Relaxed structures from a DFT study of a Si dangling bond (backed by three Si, a model of the Pb1 centre) near the interface of SiO2 on Si(001) (model 2)

They can include metastable forms and reference structures, such as a clean host or a free molecule. Learned potentials proposed many of the starting structures, and made any amorphous part.

A reaction's end (H7O84Si167, charge -1), relaxed in r2SCAN:
258
Lattice="12.1738 0 0 0 12.1738 0 0.0833 -0.0539 29.9199" pbc="T T T"
H 12.026 8.101 0.051
H 12.029 10.467 0.225
Si 9.019 6.894 0.252
Si 7.036 10.753 0.564
Si 4.124 5.267 0.69
O 7.813 7.9 0.691
Si 0.991 0.474 0.822
O 8.52 5.52 0.95
H 3.544 1.258 1.137
Si 10.088 2.95 1.093
O 3.902 6.823 1.073
Si 11.108 7.697 1.126
Si 11.111 11.436 1.061
Si 4.932 1.766 1.243
Si 0.021 4.091 1.213
O 2.14 11.52 1.172
O 3 9.122 1.883
Si 7.299 8.836 1.956
Si 6.161 0.058 2.243
Si 8.745 4.527 2.237
Si 1.178 2.367 2.289
Si 9.947 1.014 2.379
Si 4.757 3.769 2.387
Si 3.54 7.671 2.423
Si 12.043 6.037 2.475
Si 10.945 9.61 2.469
Si 2.523 10.589 2.453
Si 5.58 8.004 3.529
Si 7.967 0.688 3.628
Si 6.755 4.253 3.557
Si 9.007 9.183 3.647
Si 4.359 11.501 3.638
Si 2.974 3.025 3.698
Si 1.79 6.678 3.697
Si 11.627 1.777 3.797
Si 10.264 5.43 3.827
Si 0.615 10.214 3.791
Si 6.133 6.118 4.902
Si 3.677 1.17 4.99
Si 7.292 2.457 5.012
Si 9.628 7.334 5.045
Si 4.94 9.719 5.037
Si 8.481 11.008 5.017
Si 10.969 3.605 5.128
Si 2.397 4.85 5.059
Si 0.04 12.101 5.097
Si 1.219 8.44 5.152
Si 4.292 5.482 6.319
Si 1.879 0.557 6.405
Si 5.475 1.828 6.375
Si 9.111 3.019 6.422
Si 7.854 6.694 6.415
Si 11.499 7.882 6.42
Si 3.095 9.092 6.405
Si 6.708 10.366 6.416
Si 10.336 11.535 6.391
Si 0.605 4.253 6.467
Si 4.871 3.659 7.73
Si 6.088 0.009 7.755
Si 9.736 1.182 7.761
Si 1.244 2.391 7.766
Si 8.5 4.859 7.765
Si 12.137 6.077 7.803
Si 3.678 7.273 7.752
Si 7.279 8.529 7.772
Si 10.934 9.723 7.772
Si 2.475 10.92 7.772
Si 7.92 0.578 9.117
Si 11.58 1.773 9.117
Si 3.055 3.034 9.12
Si 6.685 4.242 9.129
Si 1.825 6.705 9.116
Si 5.463 7.917 9.138
Si 9.109 9.116 9.126
Si 0.615 10.327 9.111
Si 4.282 11.566 9.127
Si 10.317 5.456 9.152
Si 3.661 1.2 10.496
Si 7.286 2.384 10.471
Si 10.941 3.594 10.464
Si 2.432 4.869 10.46
Si 6.097 6.095 10.477
Si 9.725 7.311 10.491
Si 1.22 8.528 10.503
Si 4.865 9.754 10.498
Si 8.525 10.939 10.495
Si 12.191 12.128 10.51
Si 9.115 2.957 11.817
Si 0.594 4.245 11.793
Si 4.269 5.476 11.815
Si 6.693 10.364 11.848
Si 1.853 0.56 11.878
Si 5.48 1.786 11.87
Si 7.909 6.726 11.854
Si 11.542 7.933 11.855
Si 3.038 9.178 11.868
Si 10.361 11.499 11.874
Si 1.243 2.435 13.143
Si 8.498 4.82 13.096
Si 12.118 6.065 13.134
Si 3.684 7.328 13.142
Si 9.709 1.131 13.214
Si 4.899 3.653 13.178
Si 7.348 8.595 13.223
Si 10.977 9.716 13.326
Si 6.031 12.122 13.269
Si 2.426 10.938 13.351
Si 1.798 6.73 14.382
Si 11.594 1.79 14.456
Si 3.077 3.032 14.502
Si 6.737 4.262 14.531
Si 10.267 5.423 14.471
Si 5.513 7.952 14.514
Si 7.867 0.514 14.603
Si 9.133 9.158 14.709
Si 0.595 10.341 14.77
Si 4.263 11.495 14.754
Si 2.536 4.973 15.696
Si 10.966 3.595 15.784
Si 6.349 6.196 15.819
Si 7.396 2.44 15.857
Si 9.398 7.106 15.877
Si 12.145 0.138 16.023
Si 3.662 1.277 15.965
Si 1.156 8.341 15.974
Si 4.854 9.562 16.12
Si 8.486 10.979 16.16
O 7.863 6.648 16.444
Si 0.604 4.477 16.957
Si 4.218 6.024 17.033
Si 11.485 7.282 17.13
Si 5.561 1.98 17.2
Si 9.347 2.6 17.193
Si 10.095 0.271 17.255
Si 1.79 0.904 17.349
Si 3.206 8.215 17.295
Si 6.745 9.948 17.545
O 12.12 5.848 17.61
O 5.308 3.322 18.089
H 2.16 11.947 18.238
O 6.023 0.84 18.255
Si 1.451 2.991 18.517
O 11.337 8.089 18.527
O 9.135 3.372 18.654
Si 4.261 4.394 18.703
O 2.994 8.52 18.902
O 2.882 3.598 19.043
Si 6.021 11.598 19.02
O 9.894 10.161 19.189
Si 7.28 8.381 19.349
O 8.835 7.836 19.418
Si 10.481 11.654 19.411
O 6.254 7.11 19.499
Si 10.24 8.639 19.553
O 4.528 11.361 19.617
O 0.47 2.914 19.807
O 12.054 11.68 19.858
O 4.869 4.927 20.104
Si 8.901 3.206 20.253
O 7.061 11.691 20.265
O 7.885 1.978 20.505
Si 2.936 8.324 20.511
H 7.064 9.193 20.569
O 9.642 0.07 20.67
Si 5.378 6.356 20.658
O 2.329 0.028 20.796
Si 8.111 0.468 21.036
O 10.309 2.876 20.972
O 8.245 4.5 20.982
O 4.072 7.263 21
O 1.439 7.901 20.955
O 10.967 8.647 20.985
Si 3.655 11.27 20.972
Si 11.893 2.737 21.218
O 3.243 9.735 21.22
Si 0.753 12.09 21.175
Si 12.19 7.891 21.732
O 0.163 1.29 21.786
O 11.709 6.352 21.801
O 6.311 5.993 21.94
O 4.562 11.73 22.218
O 0.127 3.835 22.312
Si 7.344 4.787 22.316
O 0.668 10.939 22.277
H 7.92 0.352 22.483
O 6.594 3.411 22.755
Si 12.01 5.277 22.96
O 0.1 8.611 23.189
O 8.253 5.227 23.587
Si 12.217 10.194 23.554
O 1.152 5.801 23.712
O 10.711 10.765 23.741
Si 4.598 0.009 23.767
O 4.969 1.574 23.754
O 10.816 5.295 24.028
Si 6.117 2.639 24.104
O 3.136 11.909 24.402
Si 9.425 4.783 24.627
O 5.704 11.389 24.619
O 9.545 3.168 24.722
O 8.201 10.655 24.738
O 7.333 1.845 24.835
O 0.964 10.485 24.857
O 3.251 5.251 24.983
O 5.632 6.35 24.972
O 6.34 8.877 24.957
Si 9.729 11.088 24.994
O 5.491 3.747 25.086
O 9.674 0.53 25.217
Si 1.669 5.436 25.187
Si 6.734 10.395 25.348
Si 8.842 1.904 25.446
Si 4.746 5.103 25.504
Si 2.382 10.975 25.482
O 0.99 4.015 25.614
Si 6.062 7.605 25.896
O 3.314 9.71 25.873
O 9.197 5.45 26.085
O 10.317 10.125 26.145
O 1.305 6.662 26.183
O 2.952 2.51 26.494
O 7.39 7.25 26.743
O 0.482 1.594 26.8
Si 1.415 2.938 26.759
O 4.862 7.918 26.931
O 2.146 11.763 26.866
O 8.786 2.218 27.022
O 6.685 10.551 26.975
O 4.704 5.16 27.119
H 3.646 2.596 27.158
Si 8.266 6.008 27.292
Si 3.741 9.015 27.285
O 12.041 8.536 27.483
Si 11.115 9.89 27.531
Si 0.895 0.251 27.649
Si 1.105 7.458 27.588
O 7.275 4.795 27.731
O 11.94 11.278 27.721
O 2.442 8.315 27.938
O 5.394 2.915 28.093
O 1.213 3.704 28.149
Si 5.745 4.504 28.155
O 5.539 0.306 28.274
O 4.431 10.078 28.303
Si 5.856 10.876 28.368
O 9.23 0.143 28.52
Si 8.881 1.72 28.547
O 9.124 6.543 28.557
O 0.934 6.288 28.711
O 9.937 9.775 28.655
O 1.305 0.733 29.138
Si 5.871 1.688 29.061
O 7.459 1.89 29.294
Si 1.323 4.805 29.308
O 9.906 2.644 29.384
O 5.492 5.136 29.609
Si 9.394 11.052 29.58
O 2.886 4.758 29.789

A reaction's end (H7O84Si167, charge -1), relaxed in r2SCAN:
258
Lattice="12.1738 0 0 0 12.1738 0 0.0833 -0.0539 29.9199" pbc="T T T"
Si 8.922 6.834 0.204
Si 7.027 10.727 0.544
Si 4.115 5.261 0.684
O 7.726 7.827 0.696
Si 0.944 0.392 0.848
O 8.455 5.443 0.887
Si 11.004 7.643 0.999
Si 10.065 2.976 1.098
O 3.891 6.813 1.082
H 3.561 1.201 1.162
Si 4.941 1.75 1.237
Si 0.006 4.091 1.215
O 2.07 11.428 1.18
Si 10.91 11.624 1.241
Si 7.242 8.805 1.945
O 2.988 9.112 1.902
Si 6.223 0.068 2.214
Si 8.701 4.536 2.237
Si 10.727 9.562 2.247
Si 1.147 2.345 2.298
Si 4.747 3.757 2.375
Si 12.009 6.073 2.438
Si 3.519 7.654 2.439
Si 9.952 1.126 2.49
Si 2.642 10.61 2.476
H 12.028 9.607 3.168
Si 5.551 7.993 3.542
Si 7.976 0.669 3.65
Si 6.733 4.255 3.564
Si 8.946 9.165 3.618
Si 4.443 11.523 3.617
Si 2.966 3.018 3.691
Si 1.754 6.691 3.688
Si 10.24 5.464 3.801
Si 11.659 1.839 3.874
Si 1.04 10.412 4.123
Si 6.125 6.121 4.913
Si 3.687 1.171 4.978
Si 7.317 2.468 5.013
Si 2.388 4.857 5.043
Si 9.628 7.351 5.043
Si 4.943 9.724 5.037
Si 8.501 10.993 5.022
Si 0.063 0.015 5.199
Si 10.967 3.68 5.151
Si 1.263 8.42 5.218
Si 4.287 5.487 6.318
Si 5.489 1.833 6.365
Si 9.123 3.039 6.436
Si 7.858 6.7 6.415
Si 11.497 7.9 6.425
Si 3.129 9.093 6.436
Si 6.72 10.36 6.419
Si 10.337 11.54 6.412
Si 1.92 0.595 6.451
Si 0.619 4.287 6.484
Si 4.886 3.671 7.726
Si 6.105 0.013 7.751
Si 9.751 1.198 7.768
Si 1.28 2.437 7.798
Si 8.511 4.877 7.775
Si 12.156 6.108 7.812
Si 3.719 7.273 7.781
Si 7.294 8.533 7.78
Si 10.954 9.735 7.786
Si 2.497 10.929 7.782
Si 7.934 0.591 9.12
Si 11.603 1.789 9.122
Si 3.086 3.065 9.147
Si 6.695 4.257 9.137
Si 1.851 6.724 9.129
Si 9.125 9.126 9.131
Si 0.64 10.341 9.123
Si 4.3 11.575 9.137
Si 10.336 5.47 9.156
Si 5.494 7.916 9.164
Si 3.679 1.213 10.501
Si 7.299 2.397 10.474
Si 10.959 3.608 10.468
Si 2.462 4.895 10.477
Si 6.122 6.103 10.499
Si 9.743 7.321 10.498
Si 1.243 8.543 10.512
Si 4.887 9.762 10.504
Si 8.54 10.952 10.497
Si 0.035 12.14 10.515
Si 9.131 2.968 11.819
Si 0.616 4.256 11.796
Si 4.29 5.497 11.835
Si 1.872 0.569 11.879
Si 5.495 1.8 11.875
Si 7.933 6.732 11.868
Si 11.562 7.943 11.859
Si 3.059 9.191 11.873
Si 6.713 10.374 11.854
Si 10.377 11.509 11.875
Si 1.263 2.444 13.145
Si 8.518 4.827 13.107
Si 12.138 6.075 13.138
Si 9.724 1.14 13.214
Si 4.916 3.666 13.186
Si 3.705 7.346 13.159
Si 7.368 8.606 13.231
Si 10.994 9.725 13.328
Si 6.046 12.133 13.273
Si 2.444 10.949 13.356
Si 1.816 6.742 14.389
Si 11.611 1.799 14.455
Si 3.094 3.04 14.508
Si 6.753 4.272 14.539
Si 10.287 5.432 14.476
Si 5.534 7.965 14.525
Si 7.883 0.522 14.604
Si 9.153 9.167 14.716
Si 0.613 10.348 14.773
Si 4.279 11.503 14.759
Si 2.551 4.981 15.698
Si 10.981 3.602 15.785
Si 6.367 6.206 15.826
Si 7.407 2.446 15.861
Si 9.416 7.114 15.884
Si 12.159 0.145 16.021
Si 3.677 1.283 15.968
Si 1.168 8.35 15.981
Si 4.87 9.573 16.124
Si 8.5 10.988 16.164
O 7.882 6.656 16.455
Si 0.62 4.483 16.955
Si 4.23 6.033 17.034
Si 11.498 7.286 17.14
Si 5.573 1.985 17.205
Si 9.358 2.607 17.189
Si 10.11 0.281 17.255
Si 1.804 0.907 17.348
Si 3.219 8.224 17.293
O 12.138 5.853 17.614
Si 6.757 9.959 17.551
O 5.317 3.327 18.094
H 2.168 11.954 18.245
O 6.031 0.848 18.268
Si 1.461 2.992 18.51
O 11.345 8.078 18.547
O 9.137 3.381 18.65
Si 4.265 4.398 18.7
O 3.004 8.536 18.901
O 2.888 3.601 19.046
Si 6.027 11.604 19.028
O 9.903 10.164 19.178
O 8.838 7.843 19.436
Si 7.283 8.39 19.355
Si 10.489 11.656 19.408
O 6.258 7.118 19.501
Si 10.245 8.644 19.559
O 4.532 11.371 19.629
O 0.471 2.905 19.795
O 12.06 11.671 19.869
O 4.87 4.931 20.104
Si 8.899 3.208 20.245
O 7.06 11.693 20.281
O 7.89 1.977 20.5
Si 2.939 8.332 20.506
H 7.061 9.196 20.578
O 9.648 0.066 20.669
Si 5.375 6.362 20.653
O 2.328 0.029 20.814
O 1.441 7.91 20.947
Si 8.118 0.469 21.036
O 10.307 2.881 20.966
O 8.236 4.496 20.979
O 4.07 7.268 20.999
O 10.971 8.671 20.994
Si 3.656 11.273 20.979
Si 11.891 2.737 21.203
O 3.242 9.739 21.227
Si 0.751 12.092 21.185
Si 12.195 7.902 21.725
O 0.158 1.296 21.786
O 11.707 6.364 21.784
O 6.301 5.994 21.939
O 4.557 11.727 22.233
O 0.126 3.841 22.292
Si 7.322 4.777 22.303
O 0.658 10.957 22.305
H 7.937 0.363 22.486
O 6.57 3.399 22.739
Si 11.989 5.279 22.935
O 0.118 8.608 23.191
O 8.216 5.208 23.588
Si 12.215 10.187 23.567
O 1.115 5.791 23.72
Si 4.587 0.01 23.778
O 4.947 1.578 23.768
O 10.696 10.721 23.769
O 10.781 5.292 23.988
Si 6.104 2.639 24.097
O 3.128 11.903 24.42
Si 9.406 4.761 24.599
O 5.704 11.408 24.635
O 9.546 3.146 24.686
O 7.321 1.848 24.835
O 8.189 10.609 24.766
O 5.522 6.361 24.928
O 6.273 8.881 24.936
O 0.948 10.485 24.882
O 3.196 5.152 24.96
Si 9.711 11.07 25.007
O 5.494 3.752 25.083
O 9.65 0.513 25.199
Si 1.625 5.389 25.183
Si 8.836 1.897 25.426
Si 6.707 10.381 25.352
Si 4.695 5.083 25.479
Si 2.372 10.973 25.498
O 0.923 3.98 25.624
Si 6 7.594 25.854
O 3.298 9.704 25.887
O 9.182 5.407 26.067
O 1.304 6.623 26.185
O 10.306 10.161 26.199
O 2.899 2.462 26.474
O 7.349 7.206 26.648
O 0.439 1.555 26.843
Si 1.371 2.904 26.762
O 4.842 7.905 26.937
O 2.14 11.76 26.887
O 8.816 2.218 27.004
O 6.656 10.519 26.982
H 3.606 2.568 27.122
O 4.644 5.15 27.094
Si 8.206 5.969 27.231
Si 3.719 8.998 27.295
O 12.015 8.494 27.469
Si 1.09 7.424 27.581
Si 11.116 9.863 27.557
Si 0.89 0.223 27.688
O 7.213 4.76 27.669
O 11.991 11.201 27.836
O 2.414 8.298 27.939
O 5.331 2.898 28.077
Si 5.689 4.488 28.124
O 1.21 3.674 28.154
O 5.495 0.286 28.258
O 4.405 10.055 28.322
Si 5.828 10.86 28.369
O 9.228 0.126 28.494
Si 8.867 1.705 28.525
O 9.024 6.526 28.509
O 0.917 6.261 28.709
O 9.985 9.775 28.73
Si 5.835 1.673 29.035
O 1.271 0.71 29.185
O 7.428 1.873 29.232
Si 1.312 4.781 29.309
O 9.875 2.61 29.405
O 5.464 5.133 29.578
Si 9.375 11.066 29.59
O 2.87 4.747 29.795
H 11.997 8.018 29.849

A reaction's end (H7O84Si167, charge -1), relaxed in r2SCAN:
258
Lattice="12.1738 0 0 0 12.1738 0 0.0833 -0.0539 29.9199" pbc="T T T"
Si 9.019 6.934 0.233
H 11.999 8.348 0.198
Si 6.989 10.772 0.505
O 7.839 7.979 0.64
Si 4.087 5.243 0.676
Si 0.98 0.459 0.778
O 8.477 5.588 0.948
H 3.521 1.228 1.105
Si 10.045 3.015 1.086
O 3.815 6.787 1.066
Si 11.113 7.64 1.147
O 1.99 11.382 1.105
Si 10.922 11.833 1.129
Si 4.905 1.76 1.221
Si 0.044 4.02 1.218
H 11.181 10.527 1.81
Si 7.229 8.877 1.896
O 2.945 9.083 1.883
Si 6.132 0.05 2.217
Si 8.709 4.578 2.221
Si 1.172 2.297 2.314
Si 4.732 3.756 2.376
Si 3.503 7.638 2.429
Si 2.457 10.547 2.435
Si 9.911 1.178 2.512
Si 12.078 5.975 2.454
Si 11.011 8.882 3.116
Si 6.734 4.267 3.541
Si 5.562 7.995 3.489
Si 7.917 0.666 3.644
Si 8.822 9.204 3.63
Si 4.317 11.481 3.602
Si 2.964 3.004 3.702
Si 1.772 6.668 3.725
Si 10.272 5.429 3.793
Si 11.663 1.8 3.88
Si 0.618 10.198 3.859
Si 6.15 6.136 4.887
Si 9.736 7.402 4.947
Si 3.676 1.149 4.98
Si 7.302 2.481 4.997
Si 4.939 9.709 5.009
Si 8.46 11.011 5.033
Si 10.97 3.649 5.148
Si 2.401 4.84 5.069
Si 0.041 12.089 5.13
Si 1.243 8.425 5.21
Si 4.321 5.479 6.308
Si 1.891 0.544 6.419
Si 5.487 1.814 6.359
Si 9.118 3.021 6.428
Si 7.929 6.692 6.357
Si 3.134 9.072 6.426
Si 6.692 10.353 6.415
Si 10.332 11.515 6.408
Si 0.614 4.265 6.492
Si 11.515 7.869 6.456
Si 4.888 3.65 7.718
Si 7.299 8.5 7.74
Si 6.09 -0.001 7.754
Si 9.739 1.176 7.761
Si 1.253 2.386 7.77
Si 8.502 4.866 7.758
Si 12.152 6.08 7.842
Si 3.708 7.252 7.763
Si 10.946 9.706 7.794
Si 2.493 10.905 7.779
Si 7.924 0.57 9.117
Si 11.587 1.763 9.117
Si 3.072 3.026 9.116
Si 6.701 4.232 9.123
Si 1.852 6.695 9.129
Si 5.497 7.901 9.13
Si 9.109 9.104 9.121
Si 0.628 10.323 9.117
Si 4.292 11.561 9.134
Si 10.319 5.442 9.157
Si 3.67 1.195 10.501
Si 7.291 2.376 10.471
Si 10.947 3.584 10.465
Si 2.456 4.859 10.467
Si 6.114 6.082 10.478
Si 9.732 7.303 10.488
Si 1.237 8.522 10.506
Si 4.883 9.739 10.492
Si 8.53 10.929 10.491
Si 0.03 12.123 10.514
Si 9.122 2.946 11.817
Si 0.607 4.236 11.79
Si 4.288 5.469 11.821
Si 6.702 10.356 11.848
Si 1.863 0.558 11.883
Si 5.489 1.779 11.875
Si 7.921 6.715 11.857
Si 11.552 7.926 11.851
Si 3.054 9.174 11.868
Si 10.369 11.491 11.871
Si 1.254 2.432 13.147
Si 8.509 4.811 13.098
Si 12.129 6.059 13.13
Si 3.697 7.322 13.143
Si 9.716 1.123 13.214
Si 4.913 3.646 13.183
Si 7.357 8.587 13.223
Si 10.987 9.709 13.323
Si 6.036 12.115 13.269
Si 2.437 10.933 13.351
Si 1.808 6.726 14.379
Si 11.601 1.786 14.456
Si 3.088 3.029 14.505
Si 6.749 4.258 14.534
Si 10.278 5.418 14.47
Si 5.524 7.947 14.516
Si 7.874 0.509 14.601
Si 9.143 9.153 14.707
Si 0.604 10.336 14.767
Si 4.271 11.491 14.755
Si 2.546 4.971 15.696
Si 10.975 3.591 15.785
Si 6.359 6.192 15.822
Si 7.404 2.436 15.858
Si 9.407 7.102 15.876
Si 12.153 0.134 16.021
Si 3.67 1.274 15.969
Si 1.163 8.337 15.973
Si 4.862 9.558 16.119
Si 8.494 10.975 16.157
O 7.873 6.645 16.448
Si 0.614 4.476 16.956
Si 4.225 6.023 17.033
Si 11.492 7.278 17.132
Si 10.103 0.27 17.25
Si 5.569 1.982 17.202
Si 9.353 2.596 17.193
Si 1.796 0.902 17.35
Si 3.213 8.214 17.291
Si 6.752 9.949 17.541
O 12.129 5.845 17.613
O 5.314 3.32 18.096
H 2.161 11.946 18.241
O 6.039 0.845 18.259
Si 1.457 2.991 18.517
O 11.341 8.08 18.534
O 9.136 3.361 18.659
Si 4.263 4.393 18.703
O 2.997 8.53 18.897
O 2.887 3.596 19.048
Si 6.028 11.599 19.015
O 9.901 10.162 19.183
Si 7.281 8.386 19.345
O 8.836 7.84 19.425
Si 10.484 11.657 19.406
O 6.254 7.115 19.489
Si 10.243 8.641 19.552
O 4.528 11.367 19.604
O 0.47 2.922 19.806
O 12.056 11.685 19.863
O 4.869 4.933 20.105
Si 8.901 3.207 20.258
O 7.059 11.692 20.27
O 7.888 1.98 20.526
Si 2.94 8.336 20.504
Si 5.377 6.365 20.648
H 7.059 9.192 20.568
O 9.644 0.07 20.667
O 2.328 0.035 20.799
Si 8.113 0.464 21.038
O 10.31 2.889 20.982
O 8.242 4.504 20.979
O 4.073 7.273 20.996
O 1.444 7.915 20.953
O 10.97 8.662 20.986
Si 3.657 11.28 20.958
Si 11.896 2.75 21.218
O 3.245 9.746 21.217
Si 0.752 12.102 21.177
Si 12.194 7.904 21.727
O 0.167 1.304 21.788
O 11.715 6.365 21.795
O 6.311 6.011 21.933
O 4.571 11.746 22.198
O 0.135 3.85 22.311
Si 7.338 4.803 22.307
O 0.66 10.96 22.29
H 7.928 0.338 22.486
O 6.579 3.434 22.755
Si 12.01 5.291 22.955
O 0.106 8.62 23.188
O 8.244 5.249 23.58
Si 12.222 10.2 23.56
Si 4.609 0.018 23.745
O 4.958 1.588 23.748
O 1.14 5.822 23.727
O 10.716 10.756 23.784
O 10.809 5.314 24.018
Si 6.102 2.659 24.097
O 3.154 11.897 24.388
Si 9.418 4.801 24.611
O 5.734 11.406 24.581
O 9.539 3.184 24.692
O 7.32 1.865 24.828
O 8.226 10.636 24.78
O 6.329 8.889 24.941
O 0.97 10.488 24.865
O 3.233 5.26 25.003
O 5.617 6.364 24.962
Si 9.741 11.111 25.029
O 5.47 3.757 25.087
O 9.662 0.555 25.213
Si 1.646 5.42 25.195
Si 6.735 10.402 25.335
Si 8.831 1.932 25.426
Si 4.734 5.119 25.504
Si 2.398 10.971 25.47
O 0.984 3.974 25.564
Si 6.06 7.616 25.883
O 3.315 9.697 25.862
O 9.194 5.451 26.078
O 1.262 6.605 26.236
O 10.352 10.218 26.227
O 2.925 2.502 26.559
O 7.397 7.263 26.717
O 0.471 1.571 26.808
Si 1.381 2.936 26.754
O 4.875 7.928 26.935
O 2.172 11.768 26.851
O 8.779 2.272 27
O 6.656 10.566 26.958
O 4.704 5.187 27.118
H 3.624 2.666 27.203
Si 8.269 6.025 27.282
Si 3.736 9.009 27.279
O 12.034 8.527 27.522
Si 1.093 7.438 27.623
Si 11.153 9.907 27.589
Si 0.947 0.254 27.663
O 7.273 4.824 27.743
O 2.439 8.298 27.927
O 12.042 11.239 27.873
O 5.386 2.945 28.084
O 1.113 3.762 28.097
O 5.479 0.335 28.221
Si 5.741 4.533 28.159
O 4.404 10.09 28.293
Si 5.819 10.91 28.336
O 9.204 0.149 28.422
Si 8.854 1.73 28.509
O 9.133 6.57 28.539
O 0.914 6.313 28.792
O 10.009 9.817 28.755
Si 5.837 1.697 29.033
O 1.385 0.784 29.131
O 7.433 1.864 29.26
Si 1.299 4.792 29.312
O 9.881 2.603 29.394
Si 9.359 11.124 29.549
O 5.474 5.152 29.615
O 2.879 4.704 29.734
